Relaxed structures: P-3m1 Mg3Sb2(0001) on Fm-3m BaF2(111)

1 cell of Mg3Sb2(0001) on 1 of BaF2(111), with [2-1-10] along [10-1]; the film is strained by −4.5% and −4.5% in the plane and +2.8% along its normal. The learned potential PET-MAD placed the film on the substrate, for up to three pairs of terminations. DFT then relaxed up to 6 Å on each side of the interface, with the rest of the substrate held and the rest of the film rigid, and the same atoms of each slab alone.

The interface (6 Ba, 12 F, 12 Mg and 8 Sb atoms), relaxed in r2SCAN+rVV10:
38
Lattice="4.3524 0 0 -2.1762 3.7693 0 0 0 64" pbc="T T F"
F 2.177 3.768 7.487
Ba 2.173 1.251 8.312
F -0.001 2.509 9.219
F 2.177 1.258 10.956
Ba -0.005 2.512 11.865
F 0 0 12.767
F 0 2.513 14.543
Ba 0 0 15.432
F 2.176 1.256 16.32
F 0 0 18.097
Ba 2.176 1.256 18.985
F 0 2.513 19.874
F 2.176 1.256 21.651
Ba 0.001 2.512 22.546
F -2.175 3.769 23.442
F 0.005 2.511 25.224
Ba -2.17 3.767 26.122
F 2.182 1.255 26.976
Mg 2.186 1.253 28.968
Sb -2.164 3.765 29.922
Mg 0.004 2.514 31.638
Sb 2.175 1.261 33.304
Mg 0 0.004 34.4
Mg 2.177 1.261 36.264
Sb 0.001 0.004 37.356
Mg 0 2.517 39.035
Sb 2.176 1.261 40.715
Mg 0 0.004 41.806
Mg 2.177 1.261 43.671
Sb 0.001 0.004 44.763
Mg 0 2.517 46.442
Sb 2.176 1.261 48.121
Mg 0 0.004 49.213
Mg 2.177 1.261 51.078
Sb 0.001 0.003 52.172
Mg 0.003 2.518 53.812
Sb 2.173 1.265 55.54
Mg -0.004 0.008 56.48

The strained slab of P-3m1 Mg3Sb2(0001) alone (12 Mg and 8 Sb atoms), relaxed in r2SCAN+rVV10:
20
Lattice="4.3524 0 0 -2.1762 3.7693 0 0 0 40.96" pbc="T T F"
Mg 2.199 1.254 6.755
Sb -2.152 3.765 7.658
Mg 0.017 2.51 9.381
Sb 2.188 1.255 11.045
Mg -2.162 3.767 12.138
Mg 2.191 1.254 14.003
Sb -2.162 3.766 15.095
Mg 0.014 2.511 16.774
Sb 2.19 1.254 18.453
Mg -2.162 3.767 19.545
Mg 2.191 1.254 21.41
Sb -2.162 3.766 22.501
Mg 0.014 2.511 24.181
Sb 2.19 1.254 25.86
Mg -2.162 3.767 26.952
Mg 2.191 1.254 28.816
Sb -2.161 3.765 29.911
Mg 0.016 2.511 31.55
Sb 2.186 1.258 33.279
Mg 0.01 0.002 34.219
